Relaxed structures from a DFT study of MgCp2 adsorbed on bare θ-TaN(0001), ending in Ta

They can include metastable forms and reference structures, such as a clean host or a free molecule. Learned potentials proposed many of the starting structures, and made any amorphous part.

A slab (C10H10MgN36Ta48), relaxed in r2SCAN+rVV10 with the first 36 atoms held:
105
Lattice="10.1499 0 0 -5.0749 8.79 0 0 0 30" pbc="T T F"
Ta 0 0 5
Ta 5.075 0 5
Ta 2.537 1.465 5
Ta 7.612 1.465 5
Ta 0 2.93 5
Ta 5.075 2.93 5
Ta -2.537 4.395 5
Ta 2.537 4.395 5
Ta 0 5.86 5
Ta 5.075 5.86 5
Ta -2.537 7.325 5
Ta 2.537 7.325 5
N 3.383 0 6.44
N 8.458 0 6.44
N 0.846 1.465 6.44
N 5.921 1.465 6.44
N -1.692 2.93 6.44
N 3.383 2.93 6.44
N 0.846 4.395 6.44
N 5.921 4.395 6.44
N -1.692 5.86 6.44
N 3.383 5.86 6.44
N -4.229 7.325 6.44
N 0.846 7.325 6.44
Ta 0 0 7.88
Ta 5.075 0 7.88
Ta 2.537 1.465 7.88
Ta 7.612 1.465 7.88
Ta 0 2.93 7.88
Ta 5.075 2.93 7.88
Ta -2.537 4.395 7.88
Ta 2.537 4.395 7.88
Ta 0 5.86 7.88
Ta 5.075 5.86 7.88
Ta -2.537 7.325 7.88
Ta 2.537 7.325 7.88
N 8.459 0.003 9.329
N 0.842 1.463 9.323
N 5.925 1.464 9.321
N 3.383 2.929 9.319
N 8.454 2.929 9.329
N 0.842 4.396 9.323
N 5.925 4.394 9.32
N -1.691 5.855 9.328
N 3.382 5.86 9.316
N -4.23 7.329 9.318
N 0.845 7.32 9.319
N -1.693 8.789 9.316
Ta 0.001 0.002 10.778
Ta 2.534 1.463 10.76
Ta 7.611 1.466 10.784
Ta -0.008 2.93 10.774
Ta 5.076 2.929 10.761
Ta 2.535 4.397 10.76
Ta 7.611 4.392 10.784
Ta 0.001 5.858 10.778
Ta 5.078 5.864 10.756
Ta -2.537 7.323 10.759
Ta 2.538 7.325 10.759
Ta 0.003 8.786 10.755
N 3.387 0.004 12.158
N 8.467 0.006 12.211
N 0.85 1.455 12.19
N 5.911 1.464 12.178
N 3.38 2.929 12.173
N 8.445 2.929 12.23
N 0.85 4.407 12.188
N 5.91 4.394 12.178
N -1.684 5.852 12.209
N 3.389 5.853 12.159
N -4.224 7.33 12.177
N 0.851 7.32 12.178
Ta 5.051 0.015 13.595
Ta 2.561 1.483 13.638
Ta 0.061 2.933 13.607
Ta 5.068 2.928 13.627
Ta 2.561 4.373 13.635
Ta 5.05 5.843 13.596
Ta 2.519 7.3 13.63
Ta -2.558 7.35 13.629
Ta 0.009 0.002 13.742
Ta 7.595 1.441 13.723
Ta 7.59 4.414 13.721
Ta 0.003 5.857 13.743
C -1.864 6.064 15.412
C 3.219 8.582 15.419
H -2.336 7.146 15.588
H 2.751 7.498 15.589
H 0.266 6.717 15.86
H 5.347 7.923 15.864
Mg -1.565 2.933 16.024
C -0.501 5.936 16.007
C 4.583 8.705 16.009
C 7.507 0.807 16.182
C -2.654 5.046 16.173
H 6.433 0.702 16.273
H 6.421 5.149 16.257
C 9.585 0.676 17.199
C -0.585 5.19 17.207
C 8.296 1.167 17.353
C -1.874 4.7 17.355
H 0.264 0.83 17.877
H 0.239 5.042 17.893
H 7.906 1.678 18.225
H -2.27 4.193 18.227

A slab (C10H10MgN36Ta48), relaxed in r2SCAN+rVV10 with the first 36 atoms held:
105
Lattice="10.1499 0 0 -5.0749 8.79 0 0 0 30" pbc="T T F"
Ta 0 0 5
Ta 5.075 0 5
Ta 2.537 1.465 5
Ta 7.612 1.465 5
Ta 0 2.93 5
Ta 5.075 2.93 5
Ta -2.537 4.395 5
Ta 2.537 4.395 5
Ta 0 5.86 5
Ta 5.075 5.86 5
Ta -2.537 7.325 5
Ta 2.537 7.325 5
N 3.383 0 6.44
N 8.458 0 6.44
N 0.846 1.465 6.44
N 5.921 1.465 6.44
N -1.692 2.93 6.44
N 3.383 2.93 6.44
N 0.846 4.395 6.44
N 5.921 4.395 6.44
N -1.692 5.86 6.44
N 3.383 5.86 6.44
N -4.229 7.325 6.44
N 0.846 7.325 6.44
Ta 0 0 7.88
Ta 5.075 0 7.88
Ta 2.537 1.465 7.88
Ta 7.612 1.465 7.88
Ta 0 2.93 7.88
Ta 5.075 2.93 7.88
Ta -2.537 4.395 7.88
Ta 2.537 4.395 7.88
Ta 0 5.86 7.88
Ta 5.075 5.86 7.88
Ta -2.537 7.325 7.88
Ta 2.537 7.325 7.88
N 3.382 0.003 9.322
N 8.454 0.002 9.321
N 0.849 1.465 9.316
N 5.921 1.47 9.33
N 3.388 2.928 9.33
N 8.453 2.93 9.325
N 0.848 4.394 9.316
N 5.922 4.388 9.329
N -1.695 5.856 9.321
N 3.383 5.858 9.32
N 0.845 7.325 9.318
N 5.92 7.322 9.316
Ta 5.075 0.008 10.769
Ta 10.145 0.001 10.752
Ta 2.538 1.466 10.773
Ta 7.61 1.468 10.781
Ta 0.001 2.931 10.751
Ta 5.082 2.929 10.799
Ta 2.542 4.392 10.766
Ta 7.612 4.394 10.781
Ta 0 5.857 10.756
Ta 5.075 5.851 10.765
Ta -2.542 7.326 10.758
Ta 2.535 7.323 10.76
N 3.365 -0.001 12.18
N 0.843 1.459 12.162
N 5.931 1.466 12.231
N -1.696 2.937 12.206
N 3.391 2.919 12.226
N 0.855 4.397 12.164
N 5.938 4.397 12.216
N -1.689 5.876 12.175
N 3.379 5.864 12.183
N 0.845 7.32 12.16
N 5.911 7.32 12.158
N 3.381 8.782 12.175
Ta 0.021 2.911 13.594
Ta -0.004 5.893 13.616
Ta 5.067 5.897 13.627
Ta -2.525 7.309 13.627
Ta 2.53 7.336 13.64
Ta -0.007 8.734 13.61
Ta 5.083 8.753 13.599
Ta 2.522 1.443 13.712
Ta 7.649 1.43 13.704
Ta -2.543 4.417 13.733
Ta 2.516 4.421 13.656
Ta 5.052 2.956 13.757
C -1.417 2.904 15.364
C 3.246 3.061 15.412
H -0.251 3.074 15.549
H 2.598 4.01 15.637
H -1.878 5.094 15.748
H 1.586 1.589 15.875
Mg 5.996 1.262 16.03
C 2.657 1.801 15.973
C -2.19 4.044 15.954
C 4.562 3.16 16.134
C 8.289 1.745 16.196
H 8.896 0.85 16.251
H 4.995 4.146 16.267
C 3.367 1.439 17.143
C 7.467 3.651 17.217
C 4.456 2.27 17.301
C 7.679 2.293 17.385
H 3.067 0.645 17.814
H 6.974 4.311 17.918
H 5.078 2.337 18.184
H 7.451 1.718 18.277

A slab (C10H10MgN36Ta48), relaxed in r2SCAN+rVV10 with the first 36 atoms held:
105
Lattice="10.1499 0 0 -5.0749 8.79 0 0 0 30" pbc="T T F"
Ta 0 0 5
Ta 5.075 0 5
Ta 2.537 1.465 5
Ta 7.612 1.465 5
Ta 0 2.93 5
Ta 5.075 2.93 5
Ta -2.537 4.395 5
Ta 2.537 4.395 5
Ta 0 5.86 5
Ta 5.075 5.86 5
Ta -2.537 7.325 5
Ta 2.537 7.325 5
N 3.383 0 6.44
N 8.458 0 6.44
N 0.846 1.465 6.44
N 5.921 1.465 6.44
N -1.692 2.93 6.44
N 3.383 2.93 6.44
N 0.846 4.395 6.44
N 5.921 4.395 6.44
N -1.692 5.86 6.44
N 3.383 5.86 6.44
N -4.229 7.325 6.44
N 0.846 7.325 6.44
Ta 0 0 7.88
Ta 5.075 0 7.88
Ta 2.537 1.465 7.88
Ta 7.612 1.465 7.88
Ta 0 2.93 7.88
Ta 5.075 2.93 7.88
Ta -2.537 4.395 7.88
Ta 2.537 4.395 7.88
Ta 0 5.86 7.88
Ta 5.075 5.86 7.88
Ta -2.537 7.325 7.88
Ta 2.537 7.325 7.88
N 8.459 0 9.323
N 0.844 1.464 9.325
N 5.919 1.464 9.322
N -1.693 2.931 9.323
N 3.383 2.928 9.322
N 0.845 4.396 9.323
N 5.921 4.396 9.325
N -1.693 5.859 9.325
N 3.384 5.86 9.323
N 0.846 7.323 9.325
N 5.92 7.323 9.325
N -1.693 8.787 9.322
Ta 2.536 1.461 10.765
Ta 7.607 1.47 10.764
Ta -0.001 2.935 10.768
Ta 5.075 2.929 10.77
Ta 2.544 4.392 10.764
Ta 7.611 4.394 10.769
Ta -0.001 5.86 10.77
Ta 5.075 5.858 10.768
Ta -2.54 7.321 10.772
Ta 2.542 7.327 10.767
Ta -5.075 8.789 10.77
Ta -0.003 8.787 10.765
N 3.386 0.004 12.186
N 8.454 0.012 12.181
N 0.838 1.467 12.178
N 5.912 1.462 12.184
N -1.688 2.924 12.188
N 3.385 2.921 12.184
N 0.859 4.397 12.181
N 5.918 4.391 12.194
N -1.688 5.856 12.198
N 3.376 5.861 12.188
N 0.852 7.319 12.178
N 5.916 7.326 12.198
Ta -0.016 0.041 13.649
Ta 5.076 0.013 13.638
Ta 7.634 1.434 13.634
Ta 2.548 1.472 13.638
Ta 2.499 4.398 13.634
Ta 0.043 5.867 13.649
Ta -2.534 7.33 13.644
Ta 0.025 2.893 13.653
Ta 5.063 2.91 13.652
Ta -2.518 4.36 13.692
Ta 5.035 5.859 13.692
Ta 2.493 7.329 13.653
C 5.938 4.425 15.437
C -2.379 5.986 15.548
C -3.776 6.792 15.548
H 5.414 3.517 15.826
C 7.428 4.526 15.799
C 5.28 5.766 15.799
H -1.53 6.378 16.12
H -3.861 7.724 16.12
H -2.228 3.921 16.558
H 4.51 5.892 16.558
Mg 6.619 5.605 17.568
H -1.407 6.991 19.206
H -3.86 8.091 19.25
C -2.338 6.46 19.337
C -3.634 7.04 19.36
C -2.481 5.063 19.538
H -1.676 4.344 19.589
C 5.574 6.002 19.575
C 6.285 4.778 19.683
H 4.504 6.124 19.661
H 5.853 3.806 19.872

A slab (C10H10MgN36Ta48), relaxed in r2SCAN+rVV10 with the first 36 atoms held:
105
Lattice="10.1499 0 0 -5.0749 8.79 0 0 0 30" pbc="T T F"
Ta 0 0 5
Ta 5.075 0 5
Ta 2.537 1.465 5
Ta 7.612 1.465 5
Ta 0 2.93 5
Ta 5.075 2.93 5
Ta -2.537 4.395 5
Ta 2.537 4.395 5
Ta 0 5.86 5
Ta 5.075 5.86 5
Ta -2.537 7.325 5
Ta 2.537 7.325 5
N 3.383 0 6.44
N 8.458 0 6.44
N 0.846 1.465 6.44
N 5.921 1.465 6.44
N -1.692 2.93 6.44
N 3.383 2.93 6.44
N 0.846 4.395 6.44
N 5.921 4.395 6.44
N -1.692 5.86 6.44
N 3.383 5.86 6.44
N -4.229 7.325 6.44
N 0.846 7.325 6.44
Ta 0 0 7.88
Ta 5.075 0 7.88
Ta 2.537 1.465 7.88
Ta 7.612 1.465 7.88
Ta 0 2.93 7.88
Ta 5.075 2.93 7.88
Ta -2.537 4.395 7.88
Ta 2.537 4.395 7.88
Ta 0 5.86 7.88
Ta 5.075 5.86 7.88
Ta -2.537 7.325 7.88
Ta 2.537 7.325 7.88
N 0.844 1.465 9.319
N 5.917 1.46 9.325
N 3.38 2.932 9.323
N 8.455 2.929 9.322
N 0.85 4.395 9.321
N 5.92 4.395 9.322
N -1.696 5.861 9.327
N 3.381 5.859 9.33
N -4.226 7.322 9.324
N 0.849 7.328 9.326
N -1.69 8.787 9.33
N 3.381 8.786 9.324
Ta 2.534 1.464 10.763
Ta 7.607 1.463 10.765
Ta -0.003 2.932 10.758
Ta 5.072 2.93 10.763
Ta 2.54 4.393 10.777
Ta 7.611 4.394 10.768
Ta 0.004 5.859 10.753
Ta 5.074 5.857 10.765
Ta -2.538 7.325 10.78
Ta 2.539 7.326 10.778
Ta 0.002 8.789 10.783
Ta 5.072 8.787 10.758
N 8.459 0.003 12.189
N 0.823 1.472 12.165
N 5.915 1.467 12.187
N 3.383 2.93 12.185
N 8.453 2.924 12.186
N 0.865 4.384 12.184
N 5.923 4.385 12.191
N -1.701 5.85 12.184
N 3.371 5.858 12.208
N -4.229 7.328 12.191
N 0.866 7.342 12.192
N -1.695 8.788 12.21
Ta -0.004 0.043 13.613
Ta 2.508 1.514 13.615
Ta 7.612 1.469 13.633
Ta -0.015 2.919 13.621
Ta 5.083 2.862 13.614
Ta 0.036 5.844 13.562
Ta 5.076 5.857 13.628
Ta -2.529 4.381 13.658
Ta 2.556 4.392 13.743
Ta 2.583 7.328 13.734
Ta -2.562 7.355 13.694
Ta -0.037 8.727 13.701
H 6.632 5.824 14.634
H 3.226 0.168 14.729
C -1.437 5.773 15.222
C -0.743 7.092 15.295
C 3.677 5.858 15.505
H 4.847 5.916 15.57
H 3.408 8.032 16.081
H 3.685 3.72 16.217
Mg 0.715 5.277 16.173
C 3.056 7.012 16.19
C 3.192 4.68 16.256
C -1.615 5.327 16.588
C -0.606 7.39 16.69
H -2.108 4.411 16.882
H -0.115 8.269 17.083
C 2.529 5.152 17.439
C -1.161 6.349 17.448
C 2.428 6.548 17.37
H 1.995 7.186 18.128
H 2.241 4.528 18.278
H -1.185 6.305 18.531

A slab (C10H10MgN36Ta48), relaxed in r2SCAN+rVV10 with the first 36 atoms held:
105
Lattice="10.1499 0 0 -5.0749 8.79 0 0 0 30" pbc="T T F"
Ta 0 0 5
Ta 5.075 0 5
Ta 2.537 1.465 5
Ta 7.612 1.465 5
Ta 0 2.93 5
Ta 5.075 2.93 5
Ta -2.537 4.395 5
Ta 2.537 4.395 5
Ta 0 5.86 5
Ta 5.075 5.86 5
Ta -2.537 7.325 5
Ta 2.537 7.325 5
N 3.383 0 6.44
N 8.458 0 6.44
N 0.846 1.465 6.44
N 5.921 1.465 6.44
N -1.692 2.93 6.44
N 3.383 2.93 6.44
N 0.846 4.395 6.44
N 5.921 4.395 6.44
N -1.692 5.86 6.44
N 3.383 5.86 6.44
N -4.229 7.325 6.44
N 0.846 7.325 6.44
Ta 0 0 7.88
Ta 5.075 0 7.88
Ta 2.537 1.465 7.88
Ta 7.612 1.465 7.88
Ta 0 2.93 7.88
Ta 5.075 2.93 7.88
Ta -2.537 4.395 7.88
Ta 2.537 4.395 7.88
Ta 0 5.86 7.88
Ta 5.075 5.86 7.88
Ta -2.537 7.325 7.88
Ta 2.537 7.325 7.88
N 8.454 0 9.328
N 0.844 1.464 9.321
N 5.924 1.464 9.322
N 3.38 2.931 9.323
N 8.455 2.928 9.324
N 0.845 4.394 9.324
N 5.922 4.397 9.325
N -1.692 5.858 9.323
N 3.382 5.861 9.325
N 0.85 7.324 9.323
N 5.919 7.324 9.321
N -1.692 8.789 9.32
Ta 10.147 0.001 10.764
Ta 2.534 1.464 10.761
Ta 7.612 1.465 10.778
Ta -0.005 2.928 10.766
Ta 5.077 2.928 10.758
Ta -2.538 4.397 10.775
Ta 2.533 4.396 10.771
Ta 0.002 5.858 10.768
Ta 5.074 5.865 10.77
Ta -2.536 7.323 10.761
Ta 2.538 7.324 10.777
Ta 0.007 8.788 10.765
N 8.45 0.009 12.209
N 0.849 1.46 12.184
N 5.929 1.456 12.186
N 3.356 2.932 12.171
N 8.454 2.936 12.199
N 0.83 4.393 12.182
N 5.927 4.401 12.192
N -1.689 5.86 12.195
N 3.389 5.853 12.202
N -4.227 7.33 12.18
N 0.855 7.318 12.192
N -1.688 8.789 12.166
Ta 5.018 0.003 13.627
Ta 2.524 1.415 13.643
Ta 5.043 2.869 13.591
Ta 0.001 2.974 13.625
Ta 5.066 5.849 13.647
Ta -0.002 5.878 13.642
Ta -2.53 7.35 13.626
Ta -5.062 8.786 13.643
Ta 7.662 1.479 13.724
Ta 2.592 4.405 13.653
Ta 7.612 4.387 13.67
Ta 2.527 7.344 13.712
H -3.296 5.959 14.638
H 1.69 2.914 14.655
C 5.713 4.134 15.238
C 4.24 4.4 15.243
C 3.556 8.766 15.407
H 4.694 8.694 15.631
C 2.815 7.583 15.977
C 8.032 1.189 16.095
Mg 5.743 1.821 16.065
H 3.339 6.64 16.131
H 8.722 1.985 16.356
C 6.119 4.027 16.627
C 3.852 4.401 16.626
H 7.146 4.033 16.975
H 2.83 4.47 16.977
C 2.012 8.064 17.058
C 7.213 0.632 17.197
C 4.97 4.205 17.431
H 1.444 7.416 17.714
H 6.884 1.2 18.067
H 4.965 4.181 18.515

A slab (C10H10MgN36Ta48), relaxed in rev-vdW-DF2 with the first 36 atoms held:
105
Lattice="10.1844 0 0 -5.0922 8.8199 0 0 0 30.102" pbc="T T F"
Ta 0 0 5.017
Ta 5.092 0 5.017
Ta 2.546 1.47 5.017
Ta 7.638 1.47 5.017
Ta 0 2.94 5.017
Ta 5.092 2.94 5.017
Ta -2.546 4.41 5.017
Ta 2.546 4.41 5.017
Ta 0 5.88 5.017
Ta 5.092 5.88 5.017
Ta -2.546 7.35 5.017
Ta 2.546 7.35 5.017
N 3.394 0 6.462
N 8.487 0 6.462
N 0.849 1.47 6.462
N 5.941 1.47 6.462
N -1.698 2.94 6.462
N 3.395 2.94 6.462
N 0.849 4.41 6.462
N 5.941 4.41 6.462
N -1.698 5.88 6.462
N 3.394 5.88 6.462
N -4.243 7.35 6.462
N 0.849 7.35 6.462
Ta 0 0 7.907
Ta 5.092 0 7.907
Ta 2.546 1.47 7.907
Ta 7.638 1.47 7.907
Ta 0 2.94 7.907
Ta 5.092 2.94 7.907
Ta -2.546 4.41 7.907
Ta 2.546 4.41 7.907
Ta 0 5.88 7.907
Ta 5.092 5.88 7.907
Ta -2.546 7.35 7.907
Ta 2.546 7.35 7.907
N 3.394 5.88 9.348
N -1.698 8.819 9.348
N 8.488 0.003 9.36
N 0.846 1.468 9.355
N 5.946 1.469 9.353
N 3.395 2.939 9.351
N 8.484 2.939 9.361
N 0.845 4.411 9.355
N 5.946 4.409 9.353
N -1.696 5.875 9.36
N 0.848 7.345 9.35
N -4.244 7.354 9.35
Ta 0.003 0 10.813
Ta 2.544 1.467 10.797
Ta 7.638 1.471 10.821
Ta -0.006 2.94 10.811
Ta 5.094 2.939 10.799
Ta 2.545 4.411 10.796
Ta 7.638 4.405 10.82
Ta 0.003 5.878 10.813
Ta 5.097 5.883 10.793
Ta -2.544 7.347 10.795
Ta 2.548 7.35 10.794
Ta 0.004 8.815 10.793
N 3.398 0.002 12.198
N 0.854 1.454 12.229
N 5.934 1.469 12.221
N 3.393 2.938 12.213
N 0.855 4.425 12.228
N 5.934 4.408 12.221
N 3.401 5.873 12.199
N 0.855 7.342 12.217
N -4.236 7.356 12.218
N 8.497 0.008 12.251
N 8.472 2.938 12.273
N -1.689 5.868 12.25
Ta 5.069 0.016 13.64
Ta 0.065 2.94 13.644
Ta 5.07 5.858 13.64
Ta 2.569 1.482 13.683
Ta 5.086 2.938 13.675
Ta 2.571 4.39 13.68
Ta 2.529 7.323 13.669
Ta -2.561 7.372 13.67
Ta 7.626 1.445 13.77
Ta 7.623 4.425 13.769
Ta 0.003 5.878 13.784
Ta -5.085 8.818 13.784
C -1.861 6.09 15.46
C 3.23 8.59 15.466
H -2.366 7.166 15.64
H 2.73 7.509 15.634
H 5.33 7.854 15.949
H 0.238 6.819 15.954
Mg -1.486 2.923 16.06
C -0.492 5.995 16.059
C 4.599 8.676 16.064
C 7.55 0.808 16.223
C -2.634 5.042 16.206
H 6.467 0.72 16.318
H 6.467 5.132 16.3
C 9.627 0.626 17.257
C -0.562 5.221 17.25
C 8.348 1.156 17.401
C -1.842 4.693 17.388
H 0.266 5.089 17.946
H 0.273 0.756 17.95
H 7.963 1.678 18.277
H -2.232 4.169 18.262

A slab (C10H10MgN36Ta48), relaxed in vdW-DF2 with the first 36 atoms held:
105
Lattice="10.427 0 0 -5.2135 9.03 0 0 0 30.819" pbc="T T F"
Ta 0 0 5.137
Ta 5.214 0 5.137
Ta 2.606 1.505 5.137
Ta 7.82 1.505 5.137
Ta 0 3.01 5.137
Ta 5.214 3.01 5.137
Ta -2.606 4.515 5.137
Ta 2.606 4.515 5.137
Ta 0 6.02 5.137
Ta 5.213 6.02 5.137
Ta -2.606 7.525 5.137
Ta 2.606 7.525 5.137
N 3.475 0 6.616
N 8.689 0 6.616
N 0.869 1.505 6.616
N 6.083 1.505 6.616
N -1.738 3.01 6.616
N 3.475 3.01 6.616
N 0.869 4.515 6.616
N 6.083 4.515 6.616
N -1.738 6.02 6.616
N 3.475 6.02 6.616
N -4.345 7.525 6.616
N 0.869 7.525 6.616
Ta 0 0 8.095
Ta 5.214 0 8.095
Ta 2.606 1.505 8.095
Ta 7.82 1.505 8.095
Ta 0 3.01 8.095
Ta 5.214 3.01 8.095
Ta -2.606 4.515 8.095
Ta 2.606 4.515 8.095
Ta 0 6.02 8.095
Ta 5.213 6.02 8.095
Ta -2.606 7.525 8.095
Ta 2.606 7.525 8.095
N 8.69 0.003 9.583
N 0.866 1.501 9.575
N 6.087 1.504 9.574
N 3.475 3.009 9.572
N 8.684 3.009 9.582
N 0.865 4.517 9.575
N 6.087 4.514 9.573
N -1.737 6.015 9.583
N 3.475 6.02 9.568
N -4.346 7.528 9.571
N 0.868 7.52 9.572
N -1.739 9.028 9.568
Ta 5.218 6.025 11.05
Ta 0.004 9.024 11.049
Ta 0.003 0.001 11.075
Ta 2.604 1.502 11.052
Ta 7.819 1.506 11.083
Ta -0.008 3.01 11.063
Ta 5.215 3.01 11.056
Ta 2.605 4.517 11.052
Ta 7.819 4.511 11.083
Ta 0.002 6.018 11.075
Ta -2.605 7.522 11.054
Ta 2.608 7.526 11.054
N 3.476 0.001 12.479
N 8.696 0.008 12.543
N 0.875 1.49 12.505
N 6.072 1.504 12.502
N 3.471 3.009 12.492
N 0.875 4.528 12.506
N 6.072 4.514 12.503
N -1.732 6.009 12.541
N 3.477 6.015 12.48
N -4.334 7.534 12.501
N 0.879 7.514 12.503
N 8.669 3.008 12.564
Ta 5.188 0.034 13.961
Ta 2.619 1.52 14.01
Ta 0.07 3.01 13.952
Ta 5.195 3.01 14.003
Ta 2.62 4.494 14.008
Ta 5.188 5.984 13.961
Ta -2.628 7.55 14.006
Ta 2.587 7.498 14.007
Ta 7.81 1.477 14.126
Ta 7.806 4.537 14.125
Ta 0.008 6.025 14.142
Ta -5.197 9.021 14.142
C -1.907 6.296 15.884
C 3.305 8.748 15.888
H -2.466 7.306 16.033
H 2.751 7.734 16.034
Mg -1.483 3.006 16.391
C -0.512 6.319 16.469
C 4.701 8.73 16.47
C 7.813 0.843 16.607
C -2.611 5.167 16.602
H 0.018 7.26 16.563
H 5.238 7.792 16.556
H 6.747 0.779 16.778
H 6.749 5.234 16.775
C 9.91 0.571 17.62
C -0.515 5.444 17.618
C 8.687 1.202 17.75
C -1.738 4.811 17.746
H 0.317 0.67 18.302
H 0.317 5.348 18.302
H 8.364 1.78 18.608
H -2.059 4.231 18.604

A slab (C10H10MgN36Ta48), relaxed in rev-vdW-DF2 with the first 36 atoms held:
105
Lattice="10.1844 0 0 -5.0922 8.8199 0 0 0 30.102" pbc="T T F"
Ta 0 0 5.017
Ta 5.092 0 5.017
Ta 2.546 1.47 5.017
Ta 7.638 1.47 5.017
Ta 0 2.94 5.017
Ta 5.092 2.94 5.017
Ta -2.546 4.41 5.017
Ta 2.546 4.41 5.017
Ta 0 5.88 5.017
Ta 5.092 5.88 5.017
Ta -2.546 7.35 5.017
Ta 2.546 7.35 5.017
N 3.394 0 6.462
N 8.487 0 6.462
N 0.849 1.47 6.462
N 5.941 1.47 6.462
N -1.698 2.94 6.462
N 3.395 2.94 6.462
N 0.849 4.41 6.462
N 5.941 4.41 6.462
N -1.698 5.88 6.462
N 3.394 5.88 6.462
N -4.243 7.35 6.462
N 0.849 7.35 6.462
Ta 0 0 7.907
Ta 5.092 0 7.907
Ta 2.546 1.47 7.907
Ta 7.638 1.47 7.907
Ta 0 2.94 7.907
Ta 5.092 2.94 7.907
Ta -2.546 4.41 7.907
Ta 2.546 4.41 7.907
Ta 0 5.88 7.907
Ta 5.092 5.88 7.907
Ta -2.546 7.35 7.907
Ta 2.546 7.35 7.907
N 8.483 0 9.359
N 0.848 1.469 9.352
N 5.945 1.469 9.353
N 3.392 2.941 9.354
N 8.485 2.939 9.356
N 0.849 4.409 9.356
N 5.943 4.412 9.356
N -1.697 5.877 9.355
N 3.393 5.881 9.356
N 0.853 7.349 9.355
N 5.939 7.348 9.351
N -1.697 8.819 9.351
Ta 10.183 0 10.798
Ta 2.544 1.469 10.798
Ta 7.639 1.47 10.813
Ta -0.005 2.938 10.804
Ta 5.094 2.938 10.794
Ta -2.547 4.411 10.812
Ta 2.543 4.41 10.808
Ta 0.003 5.878 10.805
Ta 5.092 5.884 10.806
Ta -2.544 7.347 10.798
Ta 2.547 7.348 10.812
Ta 0.008 8.818 10.801
N 8.479 0.008 12.248
N 0.851 1.464 12.224
N 5.955 1.459 12.226
N 3.369 2.94 12.212
N 8.483 2.945 12.243
N 0.836 4.409 12.223
N 5.946 4.414 12.233
N -1.694 5.879 12.235
N 3.401 5.876 12.244
N 0.86 7.343 12.232
N -4.242 7.355 12.219
N -1.695 8.818 12.207
Ta 5.06 2.871 13.635
Ta 2.533 1.421 13.689
Ta 0.003 2.987 13.67
Ta 2.604 4.421 13.698
Ta 7.633 4.403 13.714
Ta -0.001 5.895 13.687
Ta 5.085 5.867 13.69
Ta -2.542 7.374 13.67
Ta -5.076 8.816 13.682
Ta -0.056 8.815 13.668
Ta 7.688 1.478 13.765
Ta 2.536 7.369 13.754
H 1.698 2.926 14.719
H -3.311 5.983 14.707
C 5.747 4.123 15.285
C 4.269 4.416 15.289
C 3.58 8.796 15.449
H 4.729 8.735 15.675
C 2.851 7.601 16.022
C 8.058 1.186 16.136
Mg 5.714 1.765 16.11
H 3.391 6.659 16.18
H 8.74 2.003 16.392
C 6.147 3.996 16.677
C 3.882 4.416 16.677
H 7.18 3.973 17.03
H 2.854 4.496 17.032
C 2.041 8.076 17.107
C 7.243 0.624 17.242
C 4.998 4.192 17.486
H 1.479 7.418 17.771
H 6.924 1.19 18.126
H 4.992 4.159 18.577

A slab (C10H10MgN36Ta48), relaxed in vdW-DF2 with the first 36 atoms held:
105
Lattice="10.427 0 0 -5.2135 9.03 0 0 0 30.819" pbc="T T F"
Ta 0 0 5.137
Ta 5.214 0 5.137
Ta 2.606 1.505 5.137
Ta 7.82 1.505 5.137
Ta 0 3.01 5.137
Ta 5.214 3.01 5.137
Ta -2.606 4.515 5.137
Ta 2.606 4.515 5.137
Ta 0 6.02 5.137
Ta 5.213 6.02 5.137
Ta -2.606 7.525 5.137
Ta 2.606 7.525 5.137
N 3.475 0 6.616
N 8.689 0 6.616
N 0.869 1.505 6.616
N 6.083 1.505 6.616
N -1.738 3.01 6.616
N 3.475 3.01 6.616
N 0.869 4.515 6.616
N 6.083 4.515 6.616
N -1.738 6.02 6.616
N 3.475 6.02 6.616
N -4.345 7.525 6.616
N 0.869 7.525 6.616
Ta 0 0 8.095
Ta 5.214 0 8.095
Ta 2.606 1.505 8.095
Ta 7.82 1.505 8.095
Ta 0 3.01 8.095
Ta 5.214 3.01 8.095
Ta -2.606 4.515 8.095
Ta 2.606 4.515 8.095
Ta 0 6.02 8.095
Ta 5.213 6.02 8.095
Ta -2.606 7.525 8.095
Ta 2.606 7.525 8.095
N 8.685 0 9.582
N 0.868 1.504 9.574
N 6.086 1.504 9.576
N 3.472 3.011 9.577
N 8.687 3.009 9.578
N 0.869 4.514 9.578
N 6.084 4.518 9.58
N -1.738 6.017 9.577
N 3.474 6.021 9.579
N 0.873 7.525 9.577
N 6.08 7.523 9.574
N -1.738 9.029 9.574
Ta 10.424 0.001 11.057
Ta 2.605 1.505 11.055
Ta 7.819 1.505 11.073
Ta -0.004 3.007 11.06
Ta 5.216 3.01 11.054
Ta 2.603 4.514 11.067
Ta 7.817 4.517 11.071
Ta 0.003 6.017 11.061
Ta 5.213 6.026 11.065
Ta -2.606 7.521 11.055
Ta 2.606 7.524 11.073
Ta 0.008 9.028 11.059
N 8.679 0.009 12.537
N 0.875 1.494 12.508
N 6.091 1.501 12.513
N -1.742 3.017 12.53
N 3.454 3.014 12.5
N 0.856 4.511 12.504
N 6.085 4.521 12.524
N -1.736 6.016 12.52
N 3.48 6.016 12.534
N -4.346 7.533 12.505
N 0.882 7.516 12.518
N -1.74 9.025 12.49
Ta 2.594 1.44 14.013
Ta 5.182 2.927 13.972
Ta -0.008 3.068 13.994
Ta 2.671 4.544 14.033
Ta 7.822 4.494 14.048
Ta -0.004 6.035 14.01
Ta 5.191 6.021 14.019
Ta -2.596 7.557 13.999
Ta -5.192 9.028 14.016
Ta -0.064 9.022 13.999
Ta 7.885 1.513 14.102
Ta 2.588 7.551 14.102
H 1.744 2.991 14.995
H -3.391 6.112 14.987
C 5.819 4.172 15.673
C 4.359 4.539 15.66
C 3.688 9.02 15.865
H 4.819 8.975 16.059
C 2.97 7.812 16.43
C 8.267 1.198 16.547
Mg 5.911 1.759 16.455
H 3.518 6.893 16.599
H 8.926 2.017 16.813
C 3.958 4.582 17.049
C 6.199 4.032 17.076
H 7.219 4.001 17.442
H 2.944 4.736 17.393
C 2.143 8.278 17.514
C 7.435 0.621 17.647
C 5.052 4.31 17.875
H 1.593 7.618 18.172
H 7.106 1.176 18.522
H 5.033 4.292 18.957
